Relaxed structures: In0.1875Ga0.8125As0.5625P0.4375/In0.1875Al0.8125P on GaAs(001)

Each layer is strained to the substrate's lattice, and an alloy is one quasirandom cell.

A superlattice of the two layers (Al20As13Ga20In8P35), relaxed in r2SCAN:
96
Lattice="7.9917 0 0 0 7.9917 0 0 0 33.1275" pbc="T T T"
In 0.048 0.005 0.708
Ga 0.006 3.99 0.681
Ga 3.989 3.998 0.667
Ga 3.949 7.982 0.701
As 2.019 3.993 2.105
As 5.974 3.987 2.086
P 2.1 7.982 2.186
As 5.898 7.99 2.164
Ga 2.078 1.968 3.51
Ga 5.923 2.01 3.539
Ga 2.04 6.009 3.526
Ga 5.967 5.97 3.522
As 0.009 2.056 4.847
P 7.983 5.928 4.786
P 3.995 1.979 4.935
P 4.018 5.995 4.89
Ga 4.007 4.008 6.198
Ga 7.977 4.067 6.234
In 7.968 7.919 6.341
Ga 4.016 7.958 6.289
As 2.021 4.102 7.588
As 5.962 4.012 7.675
P 2.113 7.876 7.689
P 5.878 7.977 7.779
In 2.032 1.983 9.073
Ga 5.941 1.975 9.09
Ga 2.091 6.004 9.113
Ga 5.908 6.019 9.132
As 0.011 5.938 10.437
As 7.896 2.065 10.53
P 3.991 6.006 10.559
As 4.074 1.981 10.655
Ga 4.009 4.068 11.932
Ga 7.974 4.026 11.958
Ga 3.979 7.916 12.02
In 0.033 7.971 12.048
As 2.02 4.014 13.348
As 5.97 4.039 13.385
P 2.111 7.97 13.485
As 5.899 7.955 13.52
Ga 2.089 1.99 14.765
Ga 5.914 2.038 14.808
Ga 2.036 5.996 14.825
Ga 5.972 5.956 14.903
As 0.016 2.095 16.097
P 0.025 5.904 16.138
P 3.988 2.017 16.21
P 3.983 5.979 16.23
Al 3.994 0.003 17.532
Al 0.018 4.034 17.585
Al 3.984 3.998 17.553
In 0.005 7.968 17.595
P 2.024 4.002 18.915
P 5.973 4.004 18.888
P 2.128 0.003 18.985
P 5.867 0.001 18.975
Al 5.944 2.017 20.246
Al 2.049 2.014 20.259
Al 2.057 5.986 20.264
Al 5.936 5.982 20.253
P 7.989 2 21.455
P 7.99 5.998 21.453
P 3.999 2.013 21.663
P 3.999 5.986 21.674
Al 3.997 0.005 23.011
In 7.99 0.003 22.997
Al 3.996 3.997 23.006
In 7.99 4 22.997
P 2.094 0.003 24.444
P 5.896 0.003 24.445
P 2.107 3.997 24.426
P 5.883 3.997 24.427
Al 2.045 2.011 25.746
Al 5.944 2.011 25.745
Al 2.046 5.984 25.745
Al 5.944 5.984 25.743
P 7.989 2.094 26.981
P 7.989 5.899 26.981
P 3.996 1.99 27.134
P 3.996 6.004 27.132
In 7.989 0.001 28.424
Al 3.998 3.997 28.435
Al 7.986 3.996 28.41
Al 3.995 0 28.476
P 2.002 3.996 29.742
P 5.985 3.995 29.764
P 5.907 -0.001 29.88
P 2.081 7.991 29.874
Al 2.02 2.035 31.118
Al 5.966 2.025 31.139
Al 2.015 5.956 31.118
Al 5.971 5.965 31.137
P 0.008 2.09 32.39
P 0.006 5.901 32.399
P 3.981 2.003 32.484
P 3.983 5.984 32.476
